Relaxed surfaces of HgGa2S2 (R-3m)

Miller indices refer to the conventional cell with roughly a = 3.6 Å, c = 32.8 Å. A slab's termination, or an adsorbate's site, needn't be the most stable one. Unless it was free, the lattice is the bulk crystal's, which may come from another functional.

A (0001) slab (2 Ga, 1 Hg and 2 S atoms), relaxed in r2SCAN+rVV10 with the first 2 atoms held:
5
Lattice="3.5659 0 0 -1.7829 3.0881 0 0 0 21.7989" pbc="T T F"
S 0 2.059 10.133
Ga 1.783 1.029 11.215
Hg 0 0 7.104
Ga 1.783 1.029 13.648
S 0 0 14.727

A (0001) slab (4 Ga, 2 Hg and 4 S atoms), relaxed in r2SCAN+rVV10:
10
Lattice="3.5659 0 0 0 6.1763 0 0 0 24.8622" pbc="T T F"
Hg 0 6.166 7.077
S 0 2.059 10.131
S 1.783 5.14 10.139
Ga 1.783 1.027 11.212
Ga 0 4.113 11.218
Ga 0 4.122 13.645
Ga 1.783 1.032 13.65
S 0 0 14.731
S 1.783 3.095 14.723
Hg 0 2.069 17.785
